Relaxed structures from a DFT study of the reaction O-H* + HfI4 → O-HfI3* + HI (first ligand exchange) on hydroxylated α-Al2O3(0001), with 15.3 bridging OH per nm²

They can include metastable forms and reference structures, such as a clean host or a free molecule. Learned potentials proposed many of the starting structures, and made any amorphous part.

A slab (Al49H21HfI4O84), relaxed in r2SCAN+rVV10 with the first 35 atoms held:
159
Lattice="12.5758 0 0 -6.2879 10.891 0 0 0 25" pbc="T T F"
Al 0.001 0 6
Al 8.085 1.556 6
Al 3.594 3.112 6
Al -0.897 4.668 6
Al 7.187 6.224 6
Al 2.696 7.78 6
Al -1.796 9.335 6
O 11.002 0.59 6.137
O 1.299 1.069 6.137
O 3.871 1.453 6.137
O 6.511 2.146 6.137
O 9.383 2.625 6.137
O -0.621 3.009 6.137
O 2.019 3.702 6.137
O 4.892 4.181 6.137
O 7.464 4.565 6.137
O -2.472 5.258 6.137
O 0.401 5.737 6.137
O 2.972 6.121 6.137
O 5.612 6.814 6.137
O -4.091 7.293 6.137
O -1.519 7.677 6.137
O 1.121 8.369 6.137
O 3.994 8.848 6.137
O 6.565 9.233 6.137
O -3.37 9.925 6.137
O -0.498 10.404 6.137
O 2.074 10.789 6.137
Al 5.391 1.038 7.002
Al 0.899 2.594 7.002
Al 8.984 4.149 7.002
Al 4.492 5.705 7.002
Al 0.001 7.261 7.002
Al -4.491 8.817 7.002
Al 3.594 10.373 7.002
Al 2.693 0.524 7.279
Al 10.781 2.075 7.28
Al 6.288 3.631 7.284
Al 1.799 5.186 7.285
Al -2.695 6.737 7.277
Al 5.389 8.298 7.283
Al 0.903 9.855 7.278
O 4.276 0.066 8.275
O 6.787 0.557 8.278
O 9.599 0.932 8.271
O -0.215 1.623 8.274
O 2.303 2.115 8.28
O 5.102 2.487 8.282
O 7.871 3.179 8.278
O 10.382 3.67 8.273
O 0.616 4.044 8.276
O 3.378 4.735 8.285
O 5.891 5.227 8.281
O 8.699 5.603 8.278
O -1.116 6.29 8.281
O 1.397 6.786 8.284
O 4.208 7.156 8.281
O 6.972 7.844 8.283
O -3.094 8.339 8.275
O -0.286 8.71 8.273
O 2.478 9.397 8.28
O 4.993 9.893 8.276
O -4.773 10.266 8.281
Al -0.897 4.66 9.15
Al -1.797 9.336 9.094
Al -0.004 0.005 9.151
Al 8.093 1.555 9.152
Al 3.592 3.115 9.168
Al 7.186 6.22 9.152
Al 2.7 7.779 9.156
Al 5.398 1.051 9.612
Al 0.899 2.602 9.615
Al 8.979 4.138 9.612
Al 4.486 5.706 9.626
Al 0.001 7.245 9.615
Al -4.508 8.822 9.612
Al 3.601 10.373 9.612
O 8.371 0.127 10.443
O 1.109 0.963 10.446
O 11.191 0.477 10.462
O 3.88 1.649 10.481
O 6.705 2.044 10.451
O 9.206 2.516 10.464
O -0.622 3.228 10.465
O 2.21 3.587 10.474
O 4.709 4.069 10.475
O 7.467 4.794 10.467
O -2.291 5.135 10.457
O 0.209 5.617 10.459
O 2.961 6.353 10.471
O 5.799 6.709 10.479
O 8.31 7.202 10.471
O -1.543 7.885 10.462
O 1.271 8.274 10.48
O 3.806 8.741 10.468
O 6.557 9.454 10.464
O -3.179 9.835 10.468
O -0.675 10.281 10.459
Al 2.663 0.543 11.373
Al 10.787 2.062 11.407
Al 6.293 3.622 11.413
Al 1.794 5.191 11.426
Al -2.712 6.693 11.375
Al 5.388 8.303 11.423
Al 0.938 9.889 11.377
Al -1.784 9.331 11.592
Al 12.569 0.007 11.723
Al 8.069 1.582 11.727
Al -0.906 4.672 11.719
Al 7.161 6.221 11.722
Al 2.677 7.803 11.727
Al 3.585 3.135 11.756
O 6.907 0.436 12.515
O -1.324 6.238 12.53
O 9.601 1.091 12.567
O -0.412 1.526 12.619
O 2.482 1.967 12.579
O 5.128 2.642 12.567
O 7.667 3.095 12.622
O -2.043 3.553 12.606
O 0.618 4.224 12.59
O 3.156 4.656 12.63
O 6.041 5.105 12.617
O 8.7 5.838 12.596
O 1.502 6.714 12.562
O 4.203 7.341 12.596
O 6.818 7.782 12.563
O 2.236 9.314 12.602
O 5.143 9.789 12.607
O -4.73 10.447 12.553
H 0.33 2.151 12.673
H 8.424 3.7 12.688
H 3.894 5.281 12.709
O -2.905 8.357 12.718
H -3.853 8.621 12.679
H 2.948 9.969 12.696
H 4.915 0.522 12.752
H -0.115 7.973 12.785
O -0.43 8.901 12.777
O -2.101 10.751 12.759
H 7.058 0.211 13.448
H 9.734 1.289 13.495
H 2.642 1.755 13.512
H 5.308 2.752 13.503
H -1.713 3.291 13.47
H 0.792 4.45 13.506
H 6.382 4.826 13.471
H -1.458 6.236 13.487
H 8.775 6.164 13.507
H 1.579 6.586 13.512
H 4.259 7.595 13.518
H 6.797 7.8 13.528
H 5.397 9.654 13.523
H -4.651 10.745 13.476
Hf -1.924 9.294 14.49
I -0.389 7.118 15.633
I 2.611 0.43 15.679
I -4.09 7.646 15.652
I 6.345 0.01 15.754

A slab (Al49H21HfI4O84), relaxed in r2SCAN+rVV10 with the first 35 atoms held:
159
Lattice="12.5758 0 0 -6.2879 10.891 0 0 0 25" pbc="T T F"
Al 0.001 0 6
Al 8.085 1.556 6
Al 3.594 3.112 6
Al -0.897 4.668 6
Al 7.187 6.224 6
Al 2.696 7.78 6
Al -1.796 9.335 6
O 11.002 0.59 6.137
O 1.299 1.069 6.137
O 3.871 1.453 6.137
O 6.511 2.146 6.137
O 9.383 2.625 6.137
O -0.621 3.009 6.137
O 2.019 3.702 6.137
O 4.892 4.181 6.137
O 7.464 4.565 6.137
O -2.472 5.258 6.137
O 0.401 5.737 6.137
O 2.972 6.121 6.137
O 5.612 6.814 6.137
O -4.091 7.293 6.137
O -1.519 7.677 6.137
O 1.121 8.369 6.137
O 3.994 8.848 6.137
O 6.565 9.233 6.137
O -3.37 9.925 6.137
O -0.498 10.404 6.137
O 2.074 10.789 6.137
Al 5.391 1.038 7.002
Al 0.899 2.594 7.002
Al 8.984 4.149 7.002
Al 4.492 5.705 7.002
Al 0.001 7.261 7.002
Al -4.491 8.817 7.002
Al 3.594 10.373 7.002
Al 2.694 0.524 7.279
Al 10.78 2.076 7.28
Al 6.288 3.632 7.285
Al 1.798 5.185 7.285
Al -2.696 6.737 7.279
Al 5.388 8.296 7.282
Al 0.904 9.856 7.277
O 4.276 0.066 8.275
O 6.789 0.56 8.275
O 9.602 0.935 8.268
O -0.213 1.622 8.277
O 2.301 2.113 8.283
O 5.101 2.485 8.284
O 7.872 3.183 8.277
O 10.383 3.674 8.275
O 0.617 4.044 8.281
O 3.374 4.73 8.287
O 5.887 5.223 8.28
O 8.697 5.608 8.284
O -1.116 6.29 8.285
O 1.394 6.784 8.282
O 4.206 7.154 8.276
O 6.973 7.843 8.284
O -3.093 8.338 8.278
O -0.287 8.709 8.273
O 2.477 9.399 8.275
O 4.994 9.894 8.273
O -4.771 10.265 8.284
Al 12.572 0.002 9.148
Al 8.096 1.562 9.149
Al -1.795 9.337 9.095
Al 3.592 3.111 9.172
Al -0.898 4.659 9.157
Al 7.177 6.218 9.16
Al 2.698 7.779 9.15
Al 5.405 1.055 9.611
Al 0.897 2.598 9.618
Al 8.976 4.15 9.617
Al 4.479 5.697 9.626
Al 0.002 7.244 9.613
Al -4.507 8.82 9.608
Al 3.603 10.376 9.604
O 8.38 0.138 10.432
O 6.711 2.05 10.447
O 3.798 8.738 10.448
O 11.194 0.48 10.456
O 1.115 0.955 10.458
O 3.879 1.641 10.482
O 9.211 2.525 10.462
O -0.621 3.231 10.469
O 2.205 3.571 10.488
O 4.701 4.061 10.475
O 7.465 4.805 10.471
O -2.292 5.144 10.467
O 0.203 5.622 10.471
O 2.951 6.345 10.463
O 5.792 6.703 10.465
O 8.304 7.222 10.494
O -1.535 7.881 10.474
O 1.275 8.276 10.469
O 6.554 9.448 10.461
O -3.164 9.824 10.471
O -0.659 10.284 10.451
Al 2.678 0.522 11.364
Al 10.791 2.07 11.408
Al 6.292 3.633 11.418
Al 1.793 5.186 11.428
Al -2.714 6.703 11.387
Al 5.357 8.29 11.399
Al 0.963 9.9 11.363
Al -1.746 9.336 11.595
Al 12.557 0.003 11.714
Al 8.079 1.598 11.721
Al -0.908 4.686 11.733
Al 7.146 6.251 11.743
Al 2.667 7.798 11.723
Al 3.581 3.119 11.769
O 6.931 0.442 12.509
O -4.728 10.367 12.532
O 9.609 1.103 12.56
O -0.403 1.52 12.617
O 2.495 1.917 12.613
O 5.131 2.647 12.559
O 7.668 3.105 12.62
O -2.041 3.56 12.611
O 0.618 4.217 12.594
O 3.146 4.645 12.632
O 6.023 5.113 12.598
O 8.687 5.874 12.596
O -1.331 6.243 12.584
O 1.483 6.716 12.553
O 4.182 7.319 12.559
O 6.667 7.738 12.65
O 2.259 9.326 12.576
O 5.126 9.789 12.585
H 4.919 0.542 12.735
H 0.334 2.149 12.674
H 8.417 3.718 12.695
H 3.891 5.264 12.704
H 0.008 7.963 12.717
H -3.664 8.905 12.749
O -0.341 8.886 12.727
H 2.991 9.955 12.672
O -2.83 8.392 12.773
H 7.265 8.46 12.849
O -2.063 10.741 12.759
H 7.083 0.254 13.447
H 9.746 1.281 13.491
H 2.707 1.679 13.524
H 5.342 2.639 13.497
H -1.733 3.303 13.483
H 0.809 4.445 13.506
H 6.306 4.861 13.481
H -1.639 6.159 13.5
H 8.792 6.15 13.523
H 1.577 6.625 13.51
H 4.354 7.493 13.484
H 5.353 9.59 13.496
H -4.638 10.635 13.472
Hf -1.605 9.213 14.511
I 5.896 0.667 15.646
I -2.869 6.864 15.708
I 0.662 7.944 15.709
I -3.979 10.46 15.7

A slab (Al49H21HfI4O84), relaxed in r2SCAN+rVV10 with the first 35 atoms held:
159
Lattice="12.5758 0 0 -6.2879 10.891 0 0 0 25" pbc="T T F"
Al 0.001 0 6
Al 8.085 1.556 6
Al 3.594 3.112 6
Al -0.897 4.668 6
Al 7.187 6.224 6
Al 2.696 7.78 6
Al -1.796 9.335 6
O 11.002 0.59 6.137
O 1.299 1.069 6.137
O 3.871 1.453 6.137
O 6.511 2.146 6.137
O 9.383 2.625 6.137
O -0.621 3.009 6.137
O 2.019 3.702 6.137
O 4.892 4.181 6.137
O 7.464 4.565 6.137
O -2.472 5.258 6.137
O 0.401 5.737 6.137
O 2.972 6.121 6.137
O 5.612 6.814 6.137
O -4.091 7.293 6.137
O -1.519 7.677 6.137
O 1.121 8.369 6.137
O 3.994 8.848 6.137
O 6.565 9.233 6.137
O -3.37 9.925 6.137
O -0.498 10.404 6.137
O 2.074 10.789 6.137
Al 5.391 1.038 7.002
Al 0.899 2.594 7.002
Al 8.984 4.149 7.002
Al 4.492 5.705 7.002
Al 0.001 7.261 7.002
Al -4.491 8.817 7.002
Al 3.594 10.373 7.002
Al 2.696 0.518 7.283
Al 10.783 2.077 7.277
Al 6.285 3.636 7.279
Al 1.798 5.186 7.278
Al -2.695 6.744 7.285
Al 5.391 8.296 7.285
Al 0.897 9.849 7.278
O 4.278 0.063 8.283
O 6.791 0.558 8.277
O 9.594 0.931 8.277
O -0.218 1.616 8.28
O 2.298 2.111 8.275
O 5.109 2.484 8.28
O 7.87 3.181 8.275
O 10.379 3.669 8.277
O 0.618 4.044 8.266
O 3.379 4.731 8.273
O 5.895 5.227 8.279
O 8.694 5.601 8.283
O -1.112 6.291 8.275
O 1.4 6.781 8.27
O 4.208 7.156 8.277
O 6.969 7.849 8.288
O -3.094 8.339 8.284
O -0.285 8.715 8.277
O 2.478 9.403 8.284
O 4.99 9.899 8.285
O -4.774 10.267 8.284
Al 8.081 1.562 9.1
Al -0.889 4.67 9.147
Al 0.006 -0.001 9.152
Al 3.593 3.112 9.151
Al 7.183 6.227 9.17
Al 2.693 7.769 9.15
Al -1.796 9.332 9.157
Al 5.377 1.039 9.616
Al 0.912 2.592 9.606
Al 8.988 4.171 9.613
Al 4.489 5.705 9.615
Al -0.007 7.252 9.611
Al -4.495 8.818 9.629
Al 3.592 10.357 9.61
O -0.604 3.246 10.427
O 4.705 4.069 10.446
O -2.277 5.164 10.443
O 1.301 8.241 10.45
O 8.356 0.107 10.487
O 11.143 0.497 10.489
O 1.104 0.96 10.47
O 3.86 1.667 10.462
O 6.71 2.051 10.463
O 9.207 2.503 10.458
O 2.21 3.581 10.457
O 7.47 4.764 10.483
O 0.224 5.626 10.458
O 2.967 6.331 10.46
O 5.798 6.696 10.472
O 8.295 7.183 10.48
O -1.519 7.907 10.465
O 3.802 8.731 10.461
O 6.544 9.466 10.478
O -3.184 9.82 10.485
O -0.665 10.313 10.476
Al 10.827 2.144 11.344
Al 2.69 0.516 11.429
Al 6.262 3.65 11.385
Al 1.803 5.157 11.406
Al -2.694 6.74 11.417
Al 5.375 8.291 11.407
Al 0.904 9.804 11.387
Al 8.103 1.557 11.607
Al 12.544 0.028 11.721
Al 3.587 3.108 11.72
Al -0.908 4.712 11.722
Al 2.658 7.753 11.719
Al -1.804 9.334 11.732
Al 7.171 6.249 11.765
O 5.147 2.657 12.543
O 10.505 3.568 12.488
O -0.487 1.536 12.594
O 2.445 2.001 12.606
O 0.612 4.185 12.561
O 3.177 4.627 12.612
O 6.064 5.085 12.586
O 8.716 5.768 12.569
O -1.314 6.217 12.619
O 1.525 6.638 12.588
O 4.202 7.334 12.574
O 6.731 7.785 12.625
O -2.939 8.224 12.615
O -0.257 8.939 12.577
O 2.234 9.281 12.588
O 5.044 9.844 12.593
O -4.807 10.452 12.606
O -2.173 10.886 12.574
O 6.98 0.588 12.722
H 6.036 0.858 12.668
H 0.215 2.196 12.721
O 7.747 2.991 12.736
H 8.472 3.653 12.746
H 3.919 5.249 12.668
H -0.563 6.83 12.681
H 7.479 8.401 12.697
H 3.065 9.754 12.705
O 9.434 1.202 12.855
H 10.027 0.456 13.038
H 10.608 3.361 13.432
H 4.122 0.01 13.539
H 2.708 1.869 13.519
H 5.224 2.937 13.474
H 0.751 4.391 13.486
H 6.213 4.865 13.519
H 8.916 5.806 13.507
H 1.809 6.431 13.482
H 4.363 7.518 13.501
H -2.623 7.943 13.478
H -0.098 9.206 13.496
H 5.268 9.646 13.51
H -4.733 10.715 13.525
Hf 7.928 1.509 14.521
I 9.764 3.403 15.688
I 6.048 3.456 15.682
I 3.337 10.475 15.732
I -0.431 10.647 15.656

A slab (Al49H21HfI4O84), relaxed in r2SCAN+rVV10 with the first 35 atoms held:
159
Lattice="12.5758 0 0 -6.2879 10.891 0 0 0 25" pbc="T T F"
Al 0.001 0 6
Al 8.085 1.556 6
Al 3.594 3.112 6
Al -0.897 4.668 6
Al 7.187 6.224 6
Al 2.696 7.78 6
Al -1.796 9.335 6
O 11.002 0.59 6.137
O 1.299 1.069 6.137
O 3.871 1.453 6.137
O 6.511 2.146 6.137
O 9.383 2.625 6.137
O -0.621 3.009 6.137
O 2.019 3.702 6.137
O 4.892 4.181 6.137
O 7.464 4.565 6.137
O -2.472 5.258 6.137
O 0.401 5.737 6.137
O 2.972 6.121 6.137
O 5.612 6.814 6.137
O -4.091 7.293 6.137
O -1.519 7.677 6.137
O 1.121 8.369 6.137
O 3.994 8.848 6.137
O 6.565 9.233 6.137
O -3.37 9.925 6.137
O -0.498 10.404 6.137
O 2.074 10.788 6.137
Al 5.39 1.038 7.002
Al 0.899 2.594 7.002
Al 8.984 4.149 7.002
Al 4.492 5.705 7.002
Al 0.001 7.261 7.002
Al -4.49 8.817 7.002
Al 3.594 10.373 7.002
Al 2.695 0.519 7.281
Al 10.78 2.075 7.281
Al 6.289 3.631 7.28
Al 1.797 5.187 7.281
Al -2.694 6.743 7.281
Al 5.39 8.299 7.281
Al 0.898 9.854 7.281
O 4.275 0.065 8.281
O 6.788 0.559 8.278
O 9.598 0.933 8.279
O -0.216 1.621 8.28
O 2.297 2.115 8.278
O 5.106 2.489 8.279
O 7.869 3.177 8.28
O 10.382 3.671 8.278
O 0.615 4.045 8.279
O 3.377 4.733 8.28
O 5.89 5.227 8.278
O 8.7 5.601 8.279
O -1.115 6.289 8.28
O 1.399 6.782 8.278
O 4.208 7.156 8.279
O 6.97 7.845 8.281
O -3.092 8.338 8.279
O -0.284 8.712 8.279
O 2.479 9.401 8.28
O 4.992 9.894 8.278
O -4.775 10.268 8.279
Al 2.696 7.778 9.149
Al 0.001 -0.001 9.151
Al 8.086 1.554 9.151
Al 3.594 3.111 9.15
Al -0.896 4.666 9.151
Al 7.188 6.222 9.151
Al -1.795 9.334 9.152
Al 5.387 1.038 9.611
Al 0.896 2.595 9.612
Al 8.982 4.15 9.611
Al 4.489 5.706 9.611
Al -0.003 7.262 9.611
Al -4.494 8.817 9.612
Al 3.59 10.373 9.611
O 8.36 0.12 10.464
O 11.185 0.477 10.469
O 1.111 0.964 10.465
O 3.868 1.676 10.461
O 6.696 2.033 10.465
O 9.197 2.52 10.466
O -0.624 3.231 10.461
O 2.206 3.593 10.467
O 4.704 4.077 10.466
O 7.463 4.788 10.461
O -2.289 5.145 10.469
O 0.212 5.632 10.464
O 2.97 6.342 10.464
O 5.796 6.701 10.469
O 8.298 7.188 10.468
O -1.521 7.9 10.465
O 1.304 8.258 10.465
O 3.806 8.744 10.464
O 6.563 9.455 10.466
O -3.187 9.813 10.47
O -0.685 10.3 10.467
Al 2.695 0.519 11.387
Al 10.781 2.073 11.387
Al 6.29 3.628 11.381
Al 1.796 5.184 11.388
Al -2.693 6.741 11.388
Al 5.389 8.296 11.387
Al 0.899 9.853 11.387
Al 12.553 0.019 11.723
Al 8.063 1.576 11.722
Al 3.573 3.132 11.721
Al -0.92 4.686 11.722
Al 7.165 6.242 11.722
Al 2.67 7.799 11.718
Al -1.82 9.357 11.724
O 6.939 0.443 12.612
H 4.818 0.605 12.649
O 9.604 1.099 12.568
O -0.422 1.541 12.628
O 2.439 2.002 12.597
H 0.332 2.155 12.644
O 5.117 2.651 12.555
O 7.662 3.097 12.628
O -2.042 3.554 12.613
O 0.624 4.206 12.555
O 3.173 4.649 12.648
O 6.042 5.105 12.602
O 8.706 5.766 12.568
O -1.319 6.207 12.631
O 1.542 6.667 12.597
H -0.563 6.82 12.649
O 4.21 7.325 12.565
O 6.762 7.761 12.634
O -2.942 8.221 12.613
O -0.278 8.88 12.57
O 2.271 9.319 12.628
O 5.142 9.776 12.612
O -4.769 10.435 12.571
O -2.221 10.878 12.631
H 8.416 3.711 12.65
H 3.924 5.268 12.66
H 7.515 8.377 12.655
H 3.024 9.934 12.65
H 7.339 0.158 13.437
H 2.812 1.734 13.44
H -1.64 3.266 13.436
H 6.438 4.804 13.424
H 1.9 6.397 13.446
H -2.54 7.933 13.436
H 5.54 9.49 13.437
H 9.771 1.361 13.473
H 5.292 2.882 13.468
H 0.797 4.441 13.467
H 8.872 6.022 13.475
H 4.35 7.607 13.469
H -0.11 9.146 13.473
H -4.603 10.705 13.474
I 5.247 6.231 15.894
I 3.941 2.029 16.028
I 0.924 5.329 16.084
Hf 3.388 4.538 16.765
I 3.478 4.58 19.422

A slab (Al49H20HfI3O84), relaxed in r2SCAN+rVV10 with the first 35 atoms held:
157
Lattice="12.5758 0 0 -6.2879 10.891 0 0 0 25" pbc="T T F"
Al 0.001 0 6
Al 8.085 1.556 6
Al 3.594 3.112 6
Al -0.897 4.668 6
Al 7.187 6.224 6
Al 2.696 7.78 6
Al -1.796 9.335 6
O 11.002 0.59 6.137
O 1.299 1.069 6.137
O 3.871 1.453 6.137
O 6.511 2.146 6.137
O 9.383 2.625 6.137
O -0.621 3.009 6.137
O 2.019 3.702 6.137
O 4.892 4.181 6.137
O 7.464 4.565 6.137
O -2.472 5.258 6.137
O 0.401 5.737 6.137
O 2.972 6.121 6.137
O 5.612 6.814 6.137
O -4.091 7.293 6.137
O -1.519 7.677 6.137
O 1.121 8.369 6.137
O 3.994 8.848 6.137
O 6.565 9.233 6.137
O -3.37 9.925 6.137
O -0.498 10.404 6.137
O 2.074 10.789 6.137
Al 5.391 1.038 7.002
Al 0.899 2.594 7.002
Al 8.984 4.149 7.002
Al 4.492 5.705 7.002
Al 0.001 7.261 7.002
Al -4.491 8.817 7.002
Al 3.594 10.373 7.002
Al 2.695 0.516 7.282
Al 10.778 2.072 7.281
Al 6.291 3.63 7.28
Al 1.798 5.189 7.276
Al -2.696 6.745 7.28
Al 5.391 8.299 7.282
Al 0.899 9.855 7.282
O 4.276 0.067 8.282
O 6.789 0.559 8.28
O 9.598 0.934 8.283
O -0.218 1.622 8.285
O 2.295 2.115 8.279
O 5.109 2.49 8.278
O 7.87 3.175 8.283
O 10.381 3.665 8.275
O 0.613 4.043 8.281
O 3.379 4.73 8.278
O 5.892 5.224 8.279
O 8.699 5.598 8.277
O -1.115 6.289 8.272
O 1.402 6.783 8.278
O 4.209 7.156 8.274
O 6.972 7.846 8.277
O -3.093 8.34 8.275
O -0.285 8.713 8.279
O 2.477 9.404 8.28
O 4.991 9.897 8.282
O -4.776 10.269 8.277
Al 3.6 3.106 9.137
Al -0.909 4.666 9.131
Al 8.087 1.552 9.16
Al 7.193 6.227 9.154
Al 2.702 7.791 9.156
Al -1.801 9.335 9.16
Al 6.289 10.886 9.156
Al 5.393 1.029 9.618
Al 0.887 2.578 9.607
Al 8.973 4.145 9.616
Al 4.515 5.708 9.599
Al -0.01 7.282 9.602
Al -4.493 8.818 9.615
Al 3.592 10.375 9.626
O 0.208 5.63 10.439
O 2.987 6.337 10.44
O 8.361 0.121 10.474
O 11.185 0.487 10.487
O 1.11 0.956 10.462
O 3.864 1.677 10.459
O 6.692 2.036 10.47
O 9.2 2.522 10.478
O -0.617 3.234 10.481
O 2.204 3.598 10.461
O 4.695 4.078 10.479
O 7.458 4.787 10.467
O -2.288 5.143 10.452
O 5.806 6.707 10.45
O 8.302 7.186 10.463
O -1.53 7.896 10.452
O 1.31 8.242 10.47
O 3.801 8.739 10.465
O 6.561 9.456 10.464
O -3.189 9.812 10.47
O -0.683 10.291 10.469
Al 1.803 5.218 11.227
Al 2.691 0.513 11.404
Al 10.767 2.073 11.423
Al 6.298 3.631 11.41
Al -2.699 6.741 11.389
Al 5.385 8.296 11.396
Al 0.902 9.845 11.409
Al 12.564 0.004 11.728
Al 8.051 1.571 11.735
Al 3.601 3.098 11.703
Al -0.922 4.691 11.69
Al 7.164 6.246 11.726
Al -1.815 9.354 11.739
Al 2.661 7.776 11.757
O 4.226 7.322 12.527
O -0.269 8.856 12.546
O 6.921 0.439 12.601
O 9.585 1.129 12.612
O -0.38 1.565 12.572
O 2.417 2.043 12.56
O 5.117 2.659 12.573
O 7.655 3.1 12.628
H 0.834 3.284 12.632
O -2.008 3.578 12.62
O 0.689 4.259 12.61
O 6.002 5.127 12.576
O 8.705 5.761 12.565
O -1.3 6.201 12.582
O 1.601 6.559 12.623
H -0.606 6.88 12.617
O 6.764 7.764 12.618
O -2.934 8.212 12.612
O 2.256 9.296 12.635
O 5.137 9.781 12.611
O -4.764 10.443 12.578
O -2.233 10.88 12.619
H 4.808 0.599 12.678
H 8.387 3.738 12.662
O 3.192 4.633 12.674
H 3.986 5.214 12.671
H 7.517 8.376 12.659
H 3.023 9.888 12.702
H 7.221 0.162 13.47
H 9.644 1.438 13.517
H -0.421 1.613 13.532
H 2.57 1.861 13.491
H 5.273 2.855 13.498
H -1.737 3.463 13.534
H 6.214 4.946 13.495
H 8.866 5.999 13.479
H 4.404 7.351 13.472
H -2.582 7.962 13.472
H -0.064 8.879 13.486
H 5.456 9.461 13.458
H -4.557 10.626 13.495
Hf 1.699 5.39 14.178
I 0.899 2.998 15.625
I 4.015 5.825 15.701
I 0.119 7.092 15.721

A slab (Al49H20HfI3O84), relaxed in r2SCAN+rVV10 with the first 35 atoms held:
157
Lattice="12.5758 0 0 -6.2879 10.891 0 0 0 25" pbc="T T F"
Al 0.001 0 6
Al 8.085 1.556 6
Al 3.594 3.112 6
Al -0.897 4.668 6
Al 7.187 6.224 6
Al 2.696 7.78 6
Al -1.796 9.335 6
O 11.002 0.59 6.137
O 1.299 1.069 6.137
O 3.871 1.453 6.137
O 6.511 2.146 6.137
O 9.383 2.625 6.137
O -0.621 3.009 6.137
O 2.019 3.702 6.137
O 4.892 4.181 6.137
O 7.464 4.565 6.137
O -2.472 5.258 6.137
O 0.401 5.737 6.137
O 2.972 6.121 6.137
O 5.612 6.814 6.137
O -4.091 7.293 6.137
O -1.519 7.677 6.137
O 1.121 8.369 6.137
O 3.994 8.848 6.137
O 6.565 9.233 6.137
O -3.37 9.925 6.137
O -0.498 10.404 6.137
O 2.074 10.789 6.137
Al 5.391 1.038 7.002
Al 0.899 2.594 7.002
Al 8.984 4.149 7.002
Al 4.492 5.705 7.002
Al 0.001 7.261 7.002
Al -4.491 8.817 7.002
Al 3.594 10.373 7.002
Al 2.696 0.516 7.282
Al 10.777 2.073 7.281
Al 6.291 3.63 7.282
Al 1.798 5.187 7.276
Al -2.696 6.744 7.282
Al 5.394 8.298 7.28
Al 0.897 9.858 7.281
O 4.275 0.071 8.285
O 6.787 0.562 8.279
O 9.597 0.933 8.279
O -0.217 1.62 8.283
O 2.295 2.116 8.282
O 5.105 2.492 8.28
O 7.871 3.175 8.281
O 10.387 3.665 8.28
O 0.61 4.043 8.282
O 3.373 4.733 8.282
O 5.89 5.223 8.277
O 8.704 5.597 8.279
O -1.113 6.291 8.28
O 1.399 6.782 8.279
O 4.205 7.155 8.271
O 6.977 7.842 8.275
O -3.088 8.34 8.276
O -0.283 8.713 8.282
O 2.475 9.404 8.276
O 4.992 9.895 8.274
O -4.773 10.268 8.275
Al 3.601 3.108 9.149
Al -0.905 4.668 9.139
Al 2.697 7.79 9.135
Al 8.082 1.556 9.16
Al 7.196 6.22 9.158
Al -1.798 9.34 9.16
Al 6.291 10.881 9.151
Al 5.388 1.042 9.626
Al 0.887 2.57 9.6
Al 8.976 4.144 9.623
Al 4.51 5.709 9.6
Al -0.013 7.279 9.608
Al -4.483 8.809 9.613
Al 3.588 10.382 9.612
O 2.975 6.353 10.449
O 5.807 6.711 10.434
O 3.814 8.74 10.441
O 8.357 0.125 10.46
O 11.187 0.472 10.47
O 1.104 0.954 10.465
O 3.86 1.691 10.476
O 6.684 2.045 10.475
O 9.207 2.517 10.471
O -0.603 3.218 10.497
O 2.183 3.599 10.462
O 4.675 4.087 10.475
O 7.463 4.784 10.465
O -2.276 5.138 10.466
O 0.217 5.628 10.456
O 8.313 7.181 10.467
O -1.524 7.902 10.465
O 1.309 8.251 10.476
O 6.567 9.449 10.451
O -3.182 9.813 10.466
O -0.68 10.297 10.471
Al 1.813 5.209 11.24
Al 2.691 0.512 11.39
Al 10.777 2.049 11.418
Al 6.276 3.644 11.437
Al -2.691 6.744 11.409
Al 5.41 8.281 11.377
Al 0.91 9.868 11.405
Al 8.056 1.593 11.735
Al 3.573 3.16 11.731
Al -0.926 4.651 11.707
Al 7.172 6.222 11.735
Al 2.723 7.826 11.703
Al -1.8 9.357 11.737
Al 6.256 10.861 11.721
O -1.256 6.203 12.529
O 4.237 7.298 12.515
O 6.926 0.452 12.595
O 9.591 1.094 12.572
O 2.352 2.047 12.551
O 5.067 2.699 12.618
O 7.641 3.099 12.62
H 1 3.404 12.622
O -2.007 3.529 12.629
O 6.04 5.115 12.594
O 8.712 5.763 12.579
O 1.551 6.676 12.645
O 6.773 7.759 12.6
O -2.929 8.225 12.613
H 7.523 8.374 12.636
O -0.246 8.873 12.574
O 2.284 9.314 12.611
O 5.119 9.738 12.579
O -4.768 10.439 12.563
O -2.237 10.889 12.617
H 4.787 0.628 12.694
O -0.469 1.443 12.677
H 8.35 3.753 12.715
O 0.635 4.306 12.691
O 3.075 4.668 12.665
H 5.152 5.494 12.666
H 0.654 7.083 12.664
H 3.031 9.934 12.675
H 0.362 1.876 12.89
H 7.228 0.22 13.476
H 9.762 1.306 13.489
H 2.594 1.867 13.471
H 5.266 3.061 13.486
H -1.664 3.291 13.495
H 8.745 5.977 13.513
H -1.318 6.228 13.495
H 4.377 7.448 13.457
H -2.654 8.05 13.516
H -0.108 9.064 13.505
H 5.419 9.472 13.452
H -4.58 10.608 13.487
Hf 2.039 5.256 14.212
I -0.161 6.512 15.643
I 1.835 2.912 15.739
I 3.984 6.441 15.784
